Relaxed structures: SrZr0.25Ti0.75O3/SrGeO3 on NdGaO3(001)

Each layer is strained to the substrate's lattice, and an alloy is one ordered cell. In a superlattice, the layers' middles were held while the interfaces relaxed.

Bulk SrGeO3, strained in its (001) plane, started from a⁻a⁻c⁻ tilts (SrGeO3), relaxed in r2SCAN:
{"group": "Imma", "cell": {"a": 5.47, "b": 7.511, "c": 5.47}, "sites": [["Ge", "4b", 0, 0, 0.5], ["O", "4e", 0, 0.25, 0.4802], ["O", "8g", 0.25, 0.0097, 0.75], ["Sr", "4e", 0, 0.25, 0.0007]]}

A superlattice of the two layers (11 Ge, 72 O, 24 Sr, 10 Ti and 3 Zr atoms), relaxed in r2SCAN:
120
Lattice="5.47 0 0 0 5.47 0 0.0002 0.0004 46.9441" pbc="T T T"
O 0.055 0 1.834
Sr 2.735 0.001 1.849
Sr 0.003 2.736 1.849
O 2.691 2.734 1.87
Ge 5.467 0 3.728
O 4.109 1.367 3.68
Ge 2.738 2.735 3.735
O 4.103 4.108 3.679
O 1.368 1.361 3.776
O 1.362 4.102 3.775
Sr 2.737 0 5.62
O 2.824 2.735 5.621
Sr 5.469 2.735 5.62
O 5.38 5.469 5.626
O 1.367 1.368 7.441
O 1.368 4.103 7.441
Ge 0 0 7.512
Ge 2.735 2.735 7.512
O 4.102 1.367 7.584
O 4.103 4.102 7.584
O 0.107 0 9.391
Sr 2.731 0 9.391
Sr 0.004 2.735 9.391
O 2.628 2.735 9.391
O 4.102 1.367 11.197
O 4.103 4.102 11.197
Ge 0 0 11.269
O 1.367 1.368 11.34
Ge 2.735 2.735 11.269
O 1.368 4.103 11.34
Sr 2.739 0 13.147
O 5.363 0 13.147
O 2.842 2.735 13.147
Sr 5.466 2.735 13.147
Ge 5.467 0.001 15.016
O 1.363 1.371 14.96
Ge 2.738 2.736 15.024
O 1.371 4.107 14.96
O 4.099 1.363 15.084
O 4.107 4.1 15.084
O 0.078 0 16.892
Sr 2.731 0.002 16.891
Sr 0.005 2.737 16.891
O 2.657 2.735 16.898
O 4.127 1.394 18.734
O 4.077 4.127 18.734
Ge 0.002 0.001 18.756
O 1.393 1.343 18.813
Ge 2.733 2.736 18.79
O 1.343 4.077 18.813
Sr 2.738 0.002 20.61
Sr 5.466 2.737 20.61
O 5.433 5.469 20.611
O 2.773 2.734 20.664
Zr 0 0 22.695
O 3.751 1.11 22.733
O 1.113 1.716 22.702
Ti 2.738 2.734 22.725
O 4.359 3.752 22.735
O 1.716 4.356 22.704
O 2.722 2.735 24.74
O 0.013 0.001 24.784
Sr 0.002 2.731 24.792
Sr 2.735 5.465 24.791
O 1.478 1.257 26.742
O 4.21 1.476 26.731
Ti 2.735 2.733 26.741
O 1.258 3.99 26.741
O 3.992 4.209 26.731
Ti 0.002 5.468 26.73
Sr 0 2.733 28.674
O 2.738 2.735 28.73
Sr 2.736 5.468 28.674
O 5.466 5.47 28.685
Zr 0 0 30.769
O 3.744 1.104 30.769
O 1.104 1.726 30.769
Ti 2.735 2.735 30.769
O 4.366 3.744 30.769
O 1.726 4.366 30.769
O 2.735 2.735 32.814
O 0 0 32.858
Sr 2.735 0 32.867
Sr 0 2.735 32.867
Ti 0 0 34.813
O 1.48 1.256 34.813
O 4.215 1.48 34.813
Ti 2.735 2.735 34.813
O 1.255 3.99 34.812
O 3.99 4.215 34.813
O 0 0 36.768
Sr 2.735 0 36.758
Sr 0 2.735 36.758
O 2.735 2.735 36.811
Ti 2.734 2.736 38.838
Zr 0.001 0.001 38.884
O 3.742 1.106 38.867
O 1.104 1.73 38.862
O 4.365 3.743 38.868
O 1.729 4.367 38.862
O 2.726 2.735 40.927
Sr 2.735 0.003 40.987
Sr 0.002 2.737 40.987
O 0.009 5.47 40.974
O 1.478 1.255 42.942
O 4.214 1.479 42.921
Ti 2.739 2.739 42.88
O 1.254 3.989 42.942
O 3.989 4.215 42.921
Ti 0.002 0.003 42.972
Sr 2.737 0.002 44.925
Sr 0.001 2.736 44.926
O 2.757 2.735 44.906
O 5.447 5.469 44.931
O 1.328 1.358 46.818
Ti 2.734 2.736 46.833
O 1.36 4.143 46.819
Ge 0.002 0.001 46.852
O 4.113 1.326 46.864
O 4.145 4.111 46.865
